Relaxed crystal structures

Yb5Pt2 (C2/c), relaxed in r2SCAN:
{"group": "C2/c", "cell": {"a": 15.716, "b": 6.435, "c": 7.464, "beta": 97.56}, "sites": [["Yb", "4e", 0, 0.0827, 0.25], ["Yb", "8f", 0.0898, 0.3854, 0.9211], ["Yb", "8f", 0.2188, 0.0801, 0.3185], ["Pt", "8f", 0.1097, 0.2082, 0.5814]]}

Yb3Pt4 (R-3), relaxed in r2SCAN:
{"group": "R-3", "cell": {"a": 13.08, "c": 5.645}, "sites": [["Yb", "18f", 0.0442, 0.2107, 0.2362], ["Pt", "18f", 0.2739, 0.2197, 0.281], ["Pt", "3b", 0, 0, 0.5], ["Pt", "3a", 0, 0, 0]]}

YbPt (Cmcm), relaxed in r2SCAN:
{"group": "Cmcm", "cell": {"a": 3.823, "b": 10.596, "c": 4.298}, "sites": [["Yb", "4c", 0, 0.1414, 0.25], ["Pt", "4c", 0, 0.416, 0.25]]}

YbPt3 (Pm-3m), relaxed in r2SCAN:
{"group": "Pm-3m", "cell": {"a": 4.069}, "sites": [["Yb", "1a", 0, 0, 0], ["Pt", "3c", 0, 0.5, 0.5]]}

Yb2Pt3 (Cmce), relaxed in r2SCAN:
{"group": "Cmce", "cell": {"a": 5.438, "b": 9.235, "c": 8.164}, "sites": [["Yb", "8f", 0, 0.1552, 0.4078], ["Pt", "4a", 0, 0, 0], ["Pt", "8e", 0.25, 0.3964, 0.25]]}

Yb2Pt3 (R-3m), relaxed in r2SCAN:
{"group": "R-3m", "cell": {"a": 5.366, "c": 12.269}, "sites": [["Yb", "6c", 0, 0, 0.3759], ["Pt", "9d", 0.5, 0, 0.5]]}

Ca2Pt3 (R-3m), relaxed in r2SCAN:
{"group": "R-3m", "cell": {"a": 5.348, "c": 12.72}, "sites": [["Ca", "6c", 0, 0, 0.376], ["Pt", "9d", 0.5, 0, 0.5]]}

Ca2Pt3 (Cmce), relaxed in r2SCAN:
{"group": "Cmce", "cell": {"a": 5.389, "b": 9.501, "c": 8.226}, "sites": [["Ca", "8f", 0, 0.1562, 0.4069], ["Pt", "4a", 0, 0, 0], ["Pt", "8e", 0.25, 0.4021, 0.25]]}

YbPt (Pm-3m), relaxed in r2SCAN:
{"group": "Pm-3m", "cell": {"a": 3.44}, "sites": [["Yb", "1a", 0, 0, 0], ["Pt", "1b", 0.5, 0.5, 0.5]]}

Yb5Pt3 (P63/mcm), relaxed in r2SCAN:
{"group": "P6_3/mcm", "cell": {"a": 8.371, "c": 6.213}, "sites": [["Yb", "4d", "1/3", "2/3", 0], ["Yb", "6g", 0.2629, 0, 0.25], ["Pt", "6g", 0.6128, 0, 0.25]]}
